Relaxed crystal structures

YInO2 (R-3m), relaxed in r2SCAN+rVV10:
{"group": "R-3m", "cell": {"a": 3.431, "c": 19.268}, "sites": [["In", "3a", 0, 0, 0], ["Y", "3b", 0, 0, 0.5], ["O", "6c", 0, 0, 0.2252]]}

YInO2 (R-3m), relaxed in r2SCAN+rVV10:
{"group": "R-3m", "cell": {"a": 3.409, "c": 20.06}, "sites": [["In", "3a", 0, 0, 0], ["Y", "3b", 0, 0, 0.5], ["O", "6c", 0, 0, 0.1114]]}

CsLaO2 (R-3m), relaxed in r2SCAN+rVV10:
{"group": "R-3m", "cell": {"a": 3.754, "c": 20.537}, "sites": [["Cs", "3a", 0, 0, 0], ["La", "3b", 0, 0, 0.5], ["O", "6c", 0, 0, 0.224]]}

CsScO2 (R-3m), relaxed in r2SCAN+rVV10:
{"group": "R-3m", "cell": {"a": 3.321, "c": 20.035}, "sites": [["Cs", "3a", 0, 0, 0], ["Sc", "3b", 0, 0, 0.5], ["O", "6c", 0, 0, 0.2189]]}

TlScO2 (R-3m), relaxed in r2SCAN+rVV10:
{"group": "R-3m", "cell": {"a": 3.193, "c": 20.658}, "sites": [["Tl", "3a", 0, 0, 0], ["Sc", "3b", 0, 0, 0.5], ["O", "6c", 0, 0, 0.1162]]}

FrLuO2 (R-3m), relaxed in r2SCAN+rVV10:
{"group": "R-3m", "cell": {"a": 3.492, "c": 20.657}, "sites": [["Fr", "3a", 0, 0, 0], ["Lu", "3b", 0, 0, 0.5], ["O", "6c", 0, 0, 0.2193]]}

CsBO2 (R-3m), relaxed in r2SCAN+rVV10:
{"group": "R-3m", "cell": {"a": 5.702, "c": 8.502}, "sites": [["Cs", "3a", 0, 0, 0], ["B", "3b", 0, 0, 0.5], ["O", "6c", 0, 0, 0.3521]]}

CsAcO2 (R-3m), relaxed in r2SCAN+rVV10:
{"group": "R-3m", "cell": {"a": 3.885, "c": 20.667}, "sites": [["Cs", "3a", 0, 0, 0], ["Ac", "3b", 0, 0, 0.5], ["O", "6c", 0, 0, 0.2255]]}

CsAcO2 (P63/mmc), relaxed in r2SCAN+rVV10:
{"group": "P6_3/mmc", "cell": {"a": 3.883, "c": 13.733}, "sites": [["Cs", "2c", "1/3", "2/3", 0.25], ["Ac", "2a", 0, 0, 0], ["O", "4f", "1/3", "2/3", 0.5886]]}

CsAcO2 (P4/nmm), relaxed in r2SCAN+rVV10:
{"group": "P4/nmm", "origin": 2, "cell": {"a": 4.553, "c": 9.977}, "sites": [["Cs", "2c", 0.25, 0.25, 0.8852], ["Ac", "2c", 0.25, 0.25, 0.389], ["O", "2c", 0.25, 0.25, 0.1657], ["O", "2b", 0.75, 0.25, 0.5]]}
